Relaxed point defects in HfWSi (Pnma)

Each is one defect in a periodic cell, named by the atoms that it adds and removes. Nearby atoms may have rearranged, and its site needn't be the most stable one. Unless it was free, the lattice is the bulk crystal's, which may come from another functional.

Cu in place of one Hf atom (CuHf15Si16W16), relaxed in r2SCAN:
48
Lattice="-6.9049 -7.0033 0 6.9049 -7.0033 0 6.9049 0 8.158" pbc="T T T"
W 0.937 -13.131 0.516
W 0.934 -9.606 0.5
W 0.898 -6.128 0.523
W 0.934 -2.65 0.5
Si -1.68 -9.626 1.147
Si 5.225 -9.633 1.147
Si 5.231 -6.128 1.145
Si -1.695 -6.128 1.153
Hf 3.164 -11.37 1.374
Hf -3.741 -7.889 1.374
Hf 3.169 -7.879 1.373
Hf 3.169 -4.377 1.373
Hf -0.275 -11.377 2.707
Hf -0.291 -7.878 2.733
Hf 6.63 -7.883 2.707
Hf -0.291 -4.378 2.733
Si 1.8 -13.131 2.948
Si 1.779 -9.625 2.956
Si 1.777 -6.128 2.954
Si 1.779 -2.631 2.956
W 4.384 -9.607 3.617
W -2.526 -6.128 3.611
W 4.371 -6.128 3.584
W 4.384 -2.648 3.617
W 2.539 -11.381 4.584
W 2.536 -7.879 4.592
W 9.444 -7.878 4.584
W 2.536 -4.377 4.592
Cu 7.046 -6.128 4.867
Si 5.136 -11.366 5.237
Si 5.175 -7.814 5.244
Si 5.175 -4.441 5.244
Si 5.136 -0.89 5.237
Hf 7.201 -9.606 5.445
Hf 7.201 -2.65 5.445
Hf 0.289 -6.128 5.458
Hf 3.731 -9.639 6.819
Hf 3.724 -6.128 6.84
Hf 10.67 -6.128 6.81
Hf 3.731 -2.617 6.819
Si 1.675 -7.889 7.032
Si 8.533 -7.796 6.972
Si 8.533 -4.46 6.972
Si 1.675 -4.367 7.032
W 5.994 -11.377 7.674
W 5.987 -7.874 7.684
W 5.987 -4.382 7.684
W 5.994 -0.879 7.674

Cu in place of one W atom (CuHf16Si16W15), relaxed in r2SCAN:
48
Lattice="-6.9049 -7.0033 0 6.9049 -7.0033 0 6.9049 0 8.158" pbc="T T T"
Cu 1.036 -13.128 0.526
W 0.91 -9.57 0.491
W 0.921 -6.125 0.498
W 0.91 -2.681 0.491
Si -1.687 -9.623 1.134
Si 5.218 -9.631 1.134
Si -1.705 -6.125 1.136
Si 5.256 -6.125 1.102
Hf 3.174 -11.355 1.363
Hf -3.731 -7.898 1.363
Hf 3.169 -7.857 1.37
Hf 3.169 -4.393 1.37
Hf -0.291 -11.359 2.698
Hf -0.291 -7.865 2.722
Hf 6.613 -7.894 2.698
Hf -0.291 -4.385 2.722
Si 1.767 -13.128 2.922
Si 1.77 -9.618 2.931
Si 1.771 -2.631 2.931
Si 1.772 -6.125 2.959
W 4.371 -9.619 3.583
W -2.538 -6.125 3.581
W 4.394 -6.125 3.565
W 4.371 -2.631 3.583
W 2.53 -11.386 4.571
W 2.538 -7.881 4.581
W 9.435 -7.867 4.571
W 2.539 -4.369 4.581
Si 5.125 -11.366 5.23
Si 5.141 -7.874 5.215
Si 5.141 -4.376 5.215
Si 5.125 -0.884 5.23
Hf 0.303 -9.629 5.433
Hf 7.208 -9.624 5.433
Hf 7.204 -6.125 5.42
Hf 0.265 -6.125 5.493
Hf 3.734 -9.613 6.804
Hf 3.755 -6.125 6.801
Hf 10.671 -6.125 6.805
Hf 3.734 -2.637 6.804
Si 8.604 -7.858 7.003
Si 8.603 -4.392 7.003
Si 1.667 -7.858 7.076
Si 1.667 -4.391 7.075
W 6.009 -11.351 7.669
W 5.998 -7.862 7.665
W 5.998 -4.388 7.665
W 6.009 -0.899 7.669

Cu in place of one Si atom (CuHf16Si15W16), relaxed in r2SCAN:
48
Lattice="-6.9049 -7.0033 0 6.9049 -7.0033 0 6.9049 0 8.158" pbc="T T T"
W 0.912 -13.131 0.495
W 0.916 -9.634 0.491
W 0.912 -6.128 0.471
W 0.916 -2.622 0.491
Si -1.685 -9.613 1.142
Si 5.22 -9.646 1.142
Cu -1.698 -6.128 1.148
Si 5.224 -6.128 1.141
Hf 3.169 -11.403 1.352
Hf -3.736 -7.856 1.352
Hf 3.164 -7.88 1.353
Hf 3.164 -4.375 1.353
Hf -0.308 -7.863 2.728
Hf 6.612 -7.881 2.72
Hf -0.308 -4.392 2.728
Hf 6.612 -4.374 2.72
Si 1.769 -13.131 2.94
Si 1.769 -9.624 2.932
Si 1.766 -6.128 2.92
Si 1.769 -2.632 2.932
W 4.369 -9.623 3.588
W -2.547 -6.128 3.625
W 4.363 -6.128 3.579
W 4.369 -2.633 3.588
W 2.535 -11.376 4.572
W 2.531 -7.871 4.572
W 9.44 -7.883 4.572
W 2.531 -4.385 4.572
Si 5.133 -11.374 5.225
Si 5.139 -7.875 5.22
Si 5.139 -4.381 5.22
Si 5.133 -0.882 5.225
Hf 0.292 -9.627 5.443
Hf 7.197 -9.632 5.443
Hf 0.284 -6.128 5.441
Hf 7.198 -6.128 5.452
Hf 3.744 -9.622 6.798
Hf 3.761 -6.128 6.79
Hf 10.654 -6.128 6.8
Hf 3.744 -2.633 6.798
Si 1.688 -7.872 7.019
Si 8.595 -7.882 7.016
Si 1.688 -4.384 7.019
Si 8.595 -4.374 7.016
W 5.985 -11.38 7.67
W 6.006 -7.895 7.652
W 6.006 -4.36 7.652
W 5.985 -0.876 7.67
